Relaxed point defects in ReTi2Mo2ScCu12Te8Se12S4Cs6 (C2)

Each is one defect in a periodic cell, named by the atoms that it adds and removes. Nearby atoms may have rearranged, and its site needn't be the most stable one. Unless it was free, the lattice is the bulk crystal's, which may come from another functional.

One Cu vacancy (Cs12Cu23Mo4Re2S8Sc2Se24Te16Ti4), relaxed in r2SCAN:
95
Lattice="-11.4583 0 0.0191 -17.1468 0 -15.4671 17.1875 -17.2049 -0.0287" pbc="T T T"
Cu -2.803 -17.135 -15.414
Cu -8.579 -11.419 -15.438
Cu -14.305 -5.621 -15.401
Se -10.055 -15.779 -14.274
S -4.242 -15.711 -14.181
Se -12.873 -12.829 -14.16
S -24.386 -1.376 -14.231
Se -18.548 -6.987 -14.114
Se -15.785 -4.201 -14.059
Se -18.478 -1.283 -14.059
Se -10.08 -10.07 -14.046
Te -15.667 -9.911 -13.996
Te -21.412 -4.179 -13.981
Te -7.094 -12.857 -13.935
Te -12.847 -7.114 -13.926
Cs -1.426 -15.433 -11.716
Cs -7.222 -16.207 -11.648
Cs -12.852 -10.374 -11.613
Cs -7.167 -9.6 -11.618
Cs -18.583 -4.381 -11.597
Cs -12.86 -3.673 -11.605
Te -7.188 -12.87 -9.316
Te -12.866 -7.09 -9.27
Se -4.18 -10.062 -9.165
Te -10.083 -9.921 -9.169
Te -15.765 -4.149 -9.201
Se -4.218 -15.796 -9.08
Se -1.412 -12.882 -9.054
Se -7.171 -6.976 -9.081
Se -9.931 -4.173 -9.141
Se -18.67 -1.245 -9.07
S 1.416 -15.689 -9.047
S -12.796 -1.343 -8.97
Cu 0.018 -17.103 -7.787
Sc 2.885 -17.118 -7.753
Cu 2.885 -14.326 -7.753
Cu -5.685 -11.442 -7.834
Cu -11.413 -5.593 -7.794
Re -2.844 -17.128 -7.743
Cu 5.752 -17.103 -7.719
Cu -2.844 -14.358 -7.743
Ti -2.844 -11.47 -7.743
Mo -8.573 -11.41 -7.734
Cu -0.003 -11.442 -7.653
Cu -2.844 -8.573 -7.743
Cu -8.573 -8.455 -7.734
Mo -14.303 -5.642 -7.724
Ti -8.573 -5.577 -7.734
Cu -5.734 -5.593 -7.673
Cu -14.303 -2.698 -7.724
Cu -8.573 -2.7 -7.734
S 4.354 -15.689 -6.458
S -15.809 -1.343 -6.478
Se -1.47 -15.796 -6.406
Se -4.277 -12.882 -6.432
Se -9.976 -6.976 -6.386
Se -9.936 -1.245 -6.378
Se -1.509 -10.062 -6.321
Te -7.064 -9.921 -6.298
Se -7.216 -4.173 -6.326
Te 1.499 -12.87 -6.17
Te -4.28 -7.09 -6.197
Te -12.84 -4.149 -6.247
Cs -4.295 -10.374 -3.854
Cs 1.479 -9.6 -3.868
Cs -10.022 -4.381 -3.851
Cs -4.287 -3.673 -3.862
Cs 1.534 -16.207 -3.839
Cs 7.196 -15.433 -3.789
Te 1.405 -12.857 -1.551
Te -1.48 -9.911 -1.471
Te -4.3 -7.114 -1.541
Te -7.193 -4.179 -1.467
Se 4.391 -10.07 -1.44
Se 1.401 -6.987 -1.353
Se -1.362 -4.201 -1.408
Se -10.128 -1.283 -1.389
S 10.011 -15.711 -1.325
Se 7.184 -12.829 -1.327
Se 4.366 -15.779 -1.212
S -4.219 -1.376 -1.217
Cu 8.573 -17.135 -0.092
Cu -2.842 -5.621 -0.066
Re 5.729 -17.162 -0.01
Sc 11.458 -17.148 -0.019
Cu 11.458 -14.34 -0.019
Ti 5.729 -11.503 -0.01
Mo 0 -11.394 0
Cu 2.89 -11.419 -0.048
Cu 5.729 -8.603 -0.01
Cu 0 -8.457 0
Mo -5.729 -5.667 0.01
Ti 0 -5.592 0
Cu -5.729 -2.729 0.01
Cu 0 -2.726 0
